Relaxed surfaces of Ca3SiAsCs (P4/nmm)

Miller indices refer to the conventional cell with roughly a = 5.0 Å, c = 16.0 Å. A slab's termination, or an adsorbate's site, needn't be the most stable one. Unless it was free, the lattice is the bulk crystal's, which may come from another functional.

A (001) slab (2 As, 6 Ca, 2 Cs and 2 Si atoms), relaxed in r2SCAN:
12
Lattice="4.9946 0 0 0 4.9946 0 0 0 30.1162" pbc="T T F"
Cs 1.249 1.249 8.191
As 3.746 3.746 9.818
Ca 3.746 1.249 11.374
Ca 1.249 3.746 11.374
Si 1.249 1.249 13.076
Ca 3.746 3.746 14.136
Ca 1.249 1.249 15.98
Si 3.746 3.746 17.041
Ca 3.746 1.249 18.742
Ca 1.249 3.746 18.742
As 1.249 1.249 20.298
Cs 3.746 3.746 21.925

A (102) slab (6 As, 18 Ca, 6 Cs and 6 Si atoms), relaxed in r2SCAN with the first 12 atoms held:
36
Lattice="4.9946 0 0 0 18.7894 0 0 0 28.1136" pbc="T T F"
Cs 1.249 2.498 12.42
Ca 1.249 12.038 12.511
Ca 1.249 17.264 12.843
Ca 1.249 8.366 13.155
As 3.746 18.577 13.667
Si 3.746 9.807 14.06
Si 1.249 14.495 14.054
As 1.249 5.725 14.446
Ca 3.746 15.936 14.958
Ca 3.746 7.038 15.27
Ca 3.746 12.264 15.602
Cs 3.746 3.015 15.693
Cs 1.249 5.053 8.166
Ca 1.249 0.949 8.524
Ca 1.249 10.93 8.835
Ca 1.249 14.417 8.984
As 3.746 2.394 9.184
Si 3.746 12.526 9.738
Si 1.249 17.048 9.992
As 1.249 8.415 10.207
Ca 3.746 18.522 10.612
Ca 3.746 9.682 10.959
Cs 3.746 5.677 11.446
Ca 3.746 14.995 11.537
Ca 1.249 9.307 16.576
Cs 1.249 18.625 16.668
Ca 1.249 14.62 17.154
Ca 1.249 5.78 17.501
As 3.746 15.887 17.907
Si 3.746 7.254 18.122
Si 1.249 11.776 18.376
As 1.249 3.119 18.93
Ca 3.746 9.886 19.129
Ca 3.746 13.372 19.279
Ca 3.746 4.563 19.59
Cs 3.746 0.46 19.948

A (100) slab (6 As, 18 Ca, 6 Cs and 6 Si atoms), relaxed in r2SCAN with the first 12 atoms held:
36
Lattice="4.9946 0 0 0 15.9141 0 0 0 28.8665" pbc="T T F"
Si 3.746 1.984 13.185
Ca 1.249 3.685 13.185
Cs 3.746 6.868 13.185
As 3.746 10.679 13.185
Ca 1.249 12.229 13.185
Ca 3.746 14.996 13.185
Ca 1.249 0.918 15.682
Ca 3.746 3.685 15.682
As 1.249 5.236 15.682
Cs 1.249 9.046 15.682
Ca 3.746 12.229 15.682
Si 1.249 13.93 15.682
Cs 3.746 6.915 7.949
Ca 1.249 11.791 7.983
Ca 1.249 3.045 8.076
As 3.746 10.508 8.214
Si 3.746 1.74 8.674
Ca 3.746 14.88 8.912
As 1.249 5.212 10.481
Si 1.249 13.809 10.534
Ca 3.746 3.776 10.646
Ca 3.746 12.013 10.647
Cs 1.249 8.923 10.695
Ca 1.249 0.949 10.811
Ca 3.746 14.965 18.055
Ca 1.249 3.901 18.219
Cs 3.746 6.991 18.172
Ca 1.249 12.138 18.221
Si 3.746 2.105 18.332
As 3.746 10.702 18.385
Ca 1.249 1.034 19.954
Si 1.249 14.174 20.193
As 1.249 5.406 20.652
Ca 3.746 12.87 20.791
Ca 3.746 4.123 20.884
Cs 1.249 8.999 20.918

A (101) slab (6 As, 18 Ca, 6 Cs and 6 Si atoms), relaxed in r2SCAN with the first 14 atoms held:
36
Lattice="4.9946 0 0 0 16.6794 0 0 0 30.5006" pbc="T T F"
Ca 3.746 0.151 12.78
Ca 1.249 9.05 12.955
Si 3.746 10.674 13.465
Cs 1.249 3.188 13.733
Ca 3.746 13.442 14.334
As 1.249 6.823 14.874
Ca 1.249 16.083 15.162
Ca 3.746 8.303 15.338
As 3.746 0.882 15.627
Ca 1.249 10.943 16.167
Cs 3.746 4.518 16.768
Si 1.249 13.711 17.036
Ca 3.746 15.335 17.545
Ca 1.249 7.555 17.721
Ca 1.249 10.811 8.275
Cs 1.249 4.906 8.799
Si 3.746 12.052 9.186
As 1.249 8.231 10.104
Ca 3.746 14.609 10.228
Ca 1.249 1.031 10.331
Ca 3.746 9.541 10.497
As 3.746 2.371 10.697
Ca 1.249 12.212 11.464
Cs 3.746 5.976 11.986
Si 1.249 15.232 12.165
Si 3.746 9.154 18.336
Cs 1.249 1.73 18.515
Ca 3.746 12.173 19.037
As 1.249 5.335 19.804
Ca 1.249 14.844 20.004
Ca 3.746 6.675 20.17
Ca 1.249 9.777 20.272
As 3.746 16.154 20.397
Si 1.249 12.333 21.314
Cs 3.746 2.8 21.701
Ca 3.746 13.574 22.225

A (103) slab (6 As, 18 Ca, 6 Cs and 6 Si atoms), relaxed in r2SCAN with the first 14 atoms held:
36
Lattice="4.9946 0 0 0 21.858 0 0 0 26.8871" pbc="T T F"
Ca 3.746 13.414 11.424
Ca 1.249 2.912 11.826
Ca 1.249 6.639 11.905
As 1.249 0.071 12.582
Si 3.746 4.151 12.993
Ca 1.249 11.702 13.243
Cs 3.746 19.029 13.281
Ca 3.746 1.2 13.645
Cs 1.249 15.731 13.606
Si 1.249 8.751 13.894
As 3.746 12.83 14.305
Ca 3.746 6.263 14.982
Ca 3.746 9.99 15.061
Ca 1.249 21.346 15.463
Ca 1.249 6.392 8.049
Ca 1.249 9.755 8.911
As 1.249 3.756 9.071
Si 3.746 7.788 9.229
Cs 3.746 1.012 9.33
Ca 1.249 14.92 9.489
Ca 3.746 4.825 9.993
Cs 1.249 18.886 9.974
Si 1.249 12.107 10.444
As 3.746 16.259 10.434
Ca 3.746 9.728 11.532
Ca 1.249 3.173 15.355
Si 3.746 0.794 16.443
As 1.249 18.501 16.453
Ca 1.249 8.077 16.894
Cs 3.746 15.874 16.913
Ca 3.746 19.839 17.399
Cs 1.249 11.89 17.557
Si 1.249 5.113 17.658
As 3.746 9.145 17.816
Ca 3.746 3.147 17.976
Ca 3.746 6.51 18.838

A (201) slab (10 As, 30 Ca, 10 Cs and 10 Si atoms), relaxed in r2SCAN with the first 22 atoms held:
60
Lattice="4.9946 0 0 0 32.2177 0 0 0 28.4624" pbc="T T F"
Ca 3.746 2.673 12.04
Ca 1.249 18.782 12.04
As 3.746 20.313 12.28
Cs 1.249 5.817 12.533
Cs 3.746 24.078 12.871
As 1.249 9.582 13.124
Ca 3.746 11.113 13.365
Ca 1.249 27.222 13.365
Si 3.746 28.903 13.628
Ca 1.249 13.847 13.794
Ca 3.746 31.769 14.078
Si 1.249 16.713 14.243
Ca 1.249 2.286 14.507
Ca 3.746 18.395 14.507
As 3.746 3.817 14.748
Cs 1.249 21.539 15.001
Cs 3.746 7.582 15.338
As 1.249 25.303 15.591
Ca 1.249 10.726 15.832
Ca 3.746 26.835 15.832
Si 3.746 12.407 16.095
Ca 1.249 29.569 16.261
As 1.249 10.84 7.988
Ca 3.746 12.014 8.154
Cs 3.746 7.908 8.257
Ca 1.249 28.228 8.506
Si 3.746 29.644 9.245
Ca 3.746 18.511 9.32
Ca 1.249 3.168 9.404
As 3.746 4.352 9.732
Ca 1.249 14.318 9.712
Si 1.249 17.151 9.73
Ca 3.746 0.127 9.961
Cs 1.249 22.39 10.017
As 1.249 26 10.66
Ca 1.249 11.157 10.794
Ca 3.746 27.315 10.862
Si 3.746 13.149 11.184
Ca 1.249 30.112 11.458
Si 1.249 0.92 11.801
Ca 3.746 16.071 11.765
Ca 3.746 15.448 16.341
Si 1.249 0.347 16.958
Ca 1.249 18.089 16.996
Ca 3.746 2.143 17.069
As 3.746 19.506 17.435
Cs 1.249 5.24 17.45
Cs 3.746 23.42 17.665
Ca 1.249 13.275 17.926
Si 3.746 28.427 18.179
As 1.249 8.976 18.303
Ca 3.746 10.324 18.394
Ca 3.746 31.234 18.358
Ca 1.249 26.99 18.568
Si 1.249 15.882 18.771
Ca 3.746 16.983 19.518
Ca 1.249 2.027 19.724
As 3.746 3.355 19.679
Cs 1.249 20.389 20.075
Cs 3.746 6.808 20.562

A (311) slab (14 As, 42 Ca, 14 Cs and 14 Si atoms), relaxed in r2SCAN with the first 31 atoms held:
84
Lattice="15.7943 0 0 -4.7383 15.9923 0 0 0 27.156" pbc="T T F"
Ca 15.005 0.023 11.62
Si 2.369 14.954 11.725
Ca 4.738 4.681 11.951
Ca 12.635 4.681 11.951
As 10.266 11.718 12.046
Cs 2.369 10.094 12.208
Cs 10.266 7.926 12.423
As 2.369 6.302 12.584
Ca 0 13.339 12.679
Ca 7.897 13.339 12.679
Si 10.266 3.066 12.905
Ca 2.369 2.005 13.01
Ca 10.266 0.179 13.192
Si -2.369 15.11 13.297
Ca 0 4.837 13.523
Ca 7.897 4.837 13.523
As 5.528 11.874 13.618
Cs -2.369 10.25 13.779
Cs 5.528 8.082 13.994
As 13.425 6.458 14.156
Ca 3.159 13.495 14.251
Ca 11.056 13.495 14.251
Si 5.528 3.222 14.477
Ca 13.425 2.161 14.582
Ca 5.528 0.335 14.763
Si 8.687 15.266 14.869
Ca 3.159 4.993 15.095
Ca 11.056 4.993 15.095
As 0.79 12.03 15.19
Cs 8.687 10.406 15.351
Cs 0.79 8.238 15.566
Cs 12.629 9.966 8.316
Ca 14.092 4.678 8.697
Cs 3.903 7.752 8.665
Ca 1.097 1.729 8.869
As 3.925 11.129 9.062
Si -3.956 14.978 9.19
Ca 6.58 3.811 9.304
Ca 1.605 12.614 9.419
Ca 9.329 13.599 9.39
As 12.162 6.443 9.597
Ca 4.314 15.907 9.653
Ca 9.636 5.307 9.979
Si 3.918 2.597 10.114
Cs 7.194 9.902 10.182
Ca -1.147 15.628 10.34
Ca 12.016 1.807 10.386
Ca 1.713 4.627 10.367
Si 7.017 14.995 10.536
As -0.755 11.558 10.573
Si 9.131 2.575 10.725
As 7.023 6.234 10.939
Cs -0.669 7.977 10.969
Ca -3.191 12.936 11.004
Ca 4.828 12.907 11.022
Si -0.798 3.046 11.071
Ca 6.521 1.705 11.869
Ca -1.568 13.483 15.717
Ca 8.859 2.249 15.835
Ca 6.286 13.424 15.807
Ca 0.921 0.31 15.948
Si 0.879 3.281 15.906
As 8.742 6.411 16.244
Si 4.011 15.335 16.473
Ca 6.278 5.12 16.792
Ca 14.134 4.95 16.885
Cs 3.756 10.448 16.885
Ca 3.583 2.464 17.041
As 11.827 12.526 16.989
Ca 11.6 0.354 17.142
Si 11.701 3.115 17.082
Cs 12.355 8.817 17.421
Si -0.925 15.705 17.426
As 3.978 6.554 17.465
Ca 1.423 13.991 17.455
Ca 9.349 13.644 17.587
Ca 1.484 5.411 18.336
Ca 10.22 5.045 18.352
As 6.96 12.37 18.399
As -0.794 6.951 18.712
Ca -2.448 13.948 18.949
Ca 4.737 13.922 19.029
Cs 6.789 8.725 19.057
Cs 0.639 9.435 20.478

A (311) slab (14 As, 42 Ca, 14 Cs and 14 Si atoms), relaxed in r2SCAN with the first 31 atoms held:
84
Lattice="15.7943 0 0 -4.7383 15.9923 0 0 0 27.156" pbc="T T F"
Ca 15.005 0.023 11.62
Si 2.369 14.954 11.725
Ca 4.738 4.681 11.951
Ca 12.635 4.681 11.951
As 10.266 11.718 12.046
Cs 2.369 10.094 12.208
Cs 10.266 7.926 12.423
As 2.369 6.302 12.584
Ca 0 13.339 12.679
Ca 7.897 13.339 12.679
Si 10.266 3.066 12.905
Ca 2.369 2.005 13.01
Ca 10.266 0.179 13.192
Si -2.369 15.11 13.297
Ca 0 4.837 13.523
Ca 7.897 4.837 13.523
As 5.528 11.874 13.618
Cs -2.369 10.25 13.779
Cs 5.528 8.082 13.994
As 13.425 6.458 14.156
Ca 3.159 13.495 14.251
Ca 11.056 13.495 14.251
Si 5.528 3.222 14.477
Ca 13.425 2.161 14.582
Ca 5.528 0.335 14.763
Si 8.687 15.266 14.869
Ca 3.159 4.993 15.095
Ca 11.056 4.993 15.095
As 0.79 12.03 15.19
Cs 8.687 10.406 15.351
Cs 0.79 8.238 15.566
Cs 12.603 9.965 8.339
Cs 3.903 7.75 8.644
Ca 14.094 4.685 8.694
Ca 1.108 1.728 8.889
As 3.924 11.13 9.063
Si -3.955 14.973 9.191
Ca 6.573 3.8 9.296
Ca 1.603 12.617 9.419
Ca 9.335 13.58 9.408
As 12.162 6.444 9.596
Ca 4.315 15.906 9.648
Ca 9.637 5.301 9.965
Si 3.917 2.595 10.118
Cs 7.18 9.896 10.216
Ca -1.133 15.627 10.344
Ca 12.024 1.804 10.387
Ca 1.714 4.634 10.366
Si 7.015 14.989 10.531
As -0.755 11.559 10.569
Si 9.141 2.569 10.723
As 7.022 6.221 10.915
Cs -0.67 7.978 10.977
Ca -3.186 12.941 11.017
Ca 4.829 12.908 11.023
Si -0.798 3.042 11.061
Ca 6.534 1.713 11.879
Ca -1.574 13.474 15.714
Ca 8.833 2.246 15.844
Ca 6.284 13.426 15.808
Ca 0.927 0.313 15.948
Si 0.883 3.278 15.902
As 8.724 6.444 16.144
Si 4.007 15.331 16.465
Ca 6.292 5.131 16.807
Ca 14.13 4.952 16.905
Cs 3.764 10.44 16.891
Ca 3.603 2.469 17.046
As 11.82 12.506 16.985
Ca 11.594 0.364 17.142
Si 11.678 3.126 17.087
As 3.983 6.576 17.439
Ca 1.419 13.992 17.449
Si -0.941 15.701 17.418
Cs 12.317 8.762 17.453
Ca 9.346 13.644 17.581
Ca 10.043 4.995 18.327
Ca 1.507 5.423 18.331
As 6.957 12.377 18.402
As -0.753 6.974 18.685
Ca -2.469 13.946 18.936
Ca 4.736 13.931 19.027
Cs 6.81 8.699 19.064
Cs 0.654 9.432 20.475

A (312) slab (14 As, 42 Ca, 14 Cs and 14 Si atoms), relaxed in r2SCAN with the first 36 atoms held:
84
Lattice="15.7943 0 0 6.3177 16.2246 0 0 0 28.2841" pbc="T T F"
Ca 4.738 5.614 11.875
Ca 12.635 5.614 11.875
Ca 15.005 0.945 11.997
Cs 10.266 8.889 12.03
Si 13.425 16.124 12.204
As 18.163 7.288 12.348
As 5.528 12.934 12.838
Si 10.266 4.098 12.981
Ca 2.369 3.053 13.189
Cs 13.425 11.333 13.155
Ca 11.056 14.609 13.31
Ca 18.953 14.609 13.31
Ca 7.897 5.921 13.425
Ca 15.794 5.921 13.425
Ca 10.266 1.253 13.546
Cs 5.528 9.197 13.579
Si 2.369 0.207 13.754
As 13.425 7.595 13.897
As 16.584 13.242 14.387
Si 5.528 4.406 14.53
Ca 13.425 3.36 14.738
Cs 8.687 11.64 14.705
Ca 6.318 14.916 14.86
Ca 14.215 14.916 14.86
Ca 3.159 6.229 14.974
Ca 11.056 6.229 14.974
Ca 5.528 1.56 15.095
Cs 16.584 9.504 15.129
Si 13.425 0.514 15.303
As 8.687 7.903 15.447
As 11.846 13.549 15.936
Si 16.584 4.713 16.08
Ca 8.687 3.668 16.287
Cs 19.743 11.948 16.254
Ca 9.477 15.224 16.409
Ca 17.374 15.224 16.409
Cs 16.049 10.743 7.039
As 19.294 11.685 8.414
Ca 17.636 14.032 8.364
Ca 6.264 4.281 8.823
Cs 4.004 8.121 8.893
Si 8.86 2.985 8.963
As 14.952 13.432 9.018
Cs 7.252 10.621 9.428
Ca 8.726 0.225 9.472
Ca 9.378 5.418 10.126
Ca 12.422 13.862 10.074
Si 3.815 3.488 10.21
Ca 20.235 13.565 10.262
Ca 11.586 2.474 10.382
Ca 17.151 4.951 10.383
As 7.06 6.923 10.704
Si 18.246 15.813 10.736
Ca 4.35 0.947 11.183
As 10.237 12.548 11.32
Cs 17.5 10.716 11.389
Ca 15.866 14.222 11.701
Ca 7.503 2.845 11.809
Si 14.803 3.746 11.77
Ca 7.983 14.131 11.832
Si 8.888 0.867 16.514
Ca 16.189 1.767 16.475
Ca 6.231 6.706 16.452
Ca 14.143 6.615 16.584
Cs 12.509 10.121 16.895
As 3.978 8.289 16.964
Ca 3.548 3.665 17.102
Si 11.763 5.024 17.548
As 7.154 13.914 17.58
Ca 12.105 2.138 17.902
Ca 12.858 15.887 17.901
Ca 9.774 7.272 18.022
Si 4.082 1.125 18.074
Ca 17.587 6.975 18.21
Ca 20.631 15.42 18.158
Ca 14.966 4.387 18.812
Cs 6.963 10.217 18.856
Si 14.831 1.628 19.321
As 15.057 7.405 19.267
Cs 10.211 12.716 19.391
Ca 1.634 0.332 19.461
Ca 12.373 6.805 19.92
As 10.715 9.152 19.87
Cs 13.96 10.094 21.245

A (320) slab (16 As, 48 Ca, 16 Cs and 16 Si atoms), relaxed in r2SCAN with the first 48 atoms held:
96
Lattice="15.9141 0 0 0 18.0082 0 0 0 29.5399" pbc="T T F"
Ca 3.685 0.346 12.346
Ca 12.229 0.346 12.346
Si 1.984 9.35 12.346
Cs 6.868 9.35 12.346
As 10.679 9.35 12.346
Ca 14.996 9.35 12.346
Ca 3.685 3.809 13.038
Ca 12.229 3.809 13.038
Ca 0.918 12.814 13.038
As 5.236 12.814 13.038
Cs 9.046 12.814 13.038
Si 13.93 12.814 13.038
Ca 3.685 7.273 13.731
Ca 12.229 7.273 13.731
Si 1.984 16.277 13.731
Cs 6.868 16.277 13.731
As 10.679 16.277 13.731
Ca 14.996 16.277 13.731
Ca 0.918 1.732 14.424
As 5.236 1.732 14.424
Cs 9.046 1.732 14.424
Si 13.93 1.732 14.424
Ca 3.685 10.736 14.424
Ca 12.229 10.736 14.424
Si 1.984 5.195 15.116
Cs 6.868 5.195 15.116
As 10.679 5.195 15.116
Ca 14.996 5.195 15.116
Ca 3.685 14.199 15.116
Ca 12.229 14.199 15.116
Ca 0.918 8.658 15.809
As 5.236 8.658 15.809
Cs 9.046 8.658 15.809
Si 13.93 8.658 15.809
Ca 3.685 17.662 15.809
Ca 12.229 17.662 15.809
Ca 3.685 3.117 16.501
Ca 12.229 3.117 16.501
Si 1.984 12.121 16.501
Cs 6.868 12.121 16.501
As 10.679 12.121 16.501
Ca 14.996 12.121 16.501
Ca 3.685 6.58 17.194
Ca 12.229 6.58 17.194
Ca 0.918 15.584 17.194
As 5.236 15.584 17.194
Cs 9.046 15.584 17.194
Si 13.93 15.584 17.194
Ca 12.189 15.275 8.161
Cs 7.132 14.284 8.629
Ca 12.953 0.979 8.684
Cs 4.676 2.853 9.266
Ca 12.952 4.736 9.386
As 10.502 13.575 9.521
Si 13.805 16.713 10.144
Cs 8.945 17.771 10.108
Ca 12.211 7.952 10.345
As 5.506 17.154 10.366
Ca 0.697 17.863 10.365
As 11.56 2.568 10.535
Ca 15.069 14.057 10.452
Ca 11.946 11.514 10.821
Ca 3.495 11.332 11.051
Cs 8.64 5.433 11.196
Si 1.695 2.436 11.394
Ca 4.09 15.009 11.408
Ca 11.924 14.911 11.616
Ca 14.883 2.894 11.695
As 5.088 5.882 11.698
Si 1.26 15.37 11.701
Ca 1.258 5.874 11.764
Si 14.097 6.048 11.771
Si 1.817 0.878 17.769
As 10.826 1.044 17.842
Ca 14.656 1.052 17.776
Ca 1.031 4.032 17.845
Si 14.655 9.565 17.838
Ca 3.99 10.024 17.924
Si 14.219 4.49 18.146
Ca 11.824 9.925 18.131
Cs 7.274 1.493 18.344
Ca 12.419 13.603 18.489
Ca 3.968 13.421 18.719
As 4.354 4.358 19.005
Ca 0.845 10.877 19.088
Ca 15.217 7.072 19.175
As 10.409 7.78 19.174
Ca 3.703 16.983 19.195
Cs 6.969 7.163 19.432
Si 2.109 8.221 19.396
As 5.412 11.36 20.019
Ca 2.962 2.19 20.153
Cs 11.238 4.073 20.274
Ca 2.961 5.948 20.856
Cs 8.782 10.651 20.911
Ca 3.725 9.659 21.379
